Relaxed structures: Fm-3m Au(100) on Fm-3m NdTe(100)

5 cells of Au(100) on 2 of NdTe(100), with [031] along [001]; the film is strained by −2.5% and −2.5% in the plane and +3.9% along its normal. The learned potential PET-MAD placed the film on the substrate, for up to three pairs of terminations. DFT then relaxed up to 6 Å on each side of the interface, with the rest of the substrate held and the rest of the film rigid, and the same atoms of each slab alone.

The interface (Au30Nd8Te8), relaxed in r2SCAN+rVV10:
46
Lattice="4.4823 4.4823 0 -4.4823 4.4823 0 0 0 38.4" pbc="T T F"
Te -4.478 4.481 7.208
Te 0.004 4.481 7.208
Nd -2.237 2.242 7.662
Nd -2.237 6.724 7.662
Nd 0 4.479 10.575
Nd 0 8.961 10.575
Te -2.24 6.72 10.755
Te 2.242 6.72 10.755
Te 0.01 0.019 13.932
Nd -2.244 2.247 13.877
Nd 2.252 2.255 13.877
Te -0.002 4.484 13.931
Te 2.349 2.353 16.996
Te 2.154 6.668 16.997
Nd 0.134 0.178 17.913
Nd -0.11 4.368 17.939
Au 0.071 2.296 20.224
Au -2.624 3.258 20.213
Au -1.701 5.854 20.246
Au 3.604 4.039 20.512
Au 1.029 5.056 20.498
Au -0.834 4.097 22.531
Au -3.489 5.003 22.532
Au 1.836 3.179 22.572
Au 2.801 5.925 22.57
Au 0.083 6.79 22.553
Au 0.08 2.312 24.682
Au -2.61 3.212 24.666
Au 3.668 4.1 24.67
Au 0.977 5.006 24.673
Au -1.711 5.895 24.667
Au 1.874 3.209 26.801
Au -0.816 4.105 26.801
Au -3.505 5.002 26.801
Au 2.77 5.898 26.801
Au 0.081 6.795 26.801
Au 0.078 2.306 28.951
Au -2.612 3.203 28.951
Au 3.664 4.099 28.951
Au 0.974 4.995 28.951
Au -1.715 5.892 28.951
Au 1.872 3.203 31.093
Au -0.817 4.099 31.093
Au -3.506 4.996 31.093
Au 2.769 5.892 31.093
Au 0.079 6.789 31.093

The strained slab of Fm-3m Au(100) alone (Au30), relaxed in r2SCAN+rVV10:
30
Lattice="4.4823 4.4823 0 -4.4823 4.4823 0 0 0 24" pbc="T T F"
Au 0.09 2.313 6.733
Au -2.599 3.209 6.733
Au 3.676 4.106 6.733
Au 0.987 5.002 6.733
Au -1.703 5.899 6.733
Au 1.881 3.209 8.834
Au -0.809 4.106 8.834
Au -3.498 5.003 8.834
Au 2.777 5.899 8.834
Au 0.088 6.795 8.833
Au 0.085 2.314 10.952
Au -2.604 3.211 10.951
Au 3.671 4.107 10.952
Au 0.982 5.004 10.952
Au -1.708 5.9 10.952
Au 1.876 3.211 13.065
Au -0.813 4.107 13.065
Au -3.502 5.004 13.065
Au 2.773 5.9 13.065
Au 0.084 6.797 13.065
Au 0.081 2.308 15.214
Au -2.609 3.205 15.214
Au 3.666 4.101 15.214
Au 0.977 4.998 15.214
Au -1.712 5.894 15.214
Au 1.875 3.205 17.356
Au -0.814 4.101 17.356
Au -3.503 4.998 17.356
Au 2.772 5.894 17.356
Au 0.082 6.791 17.356
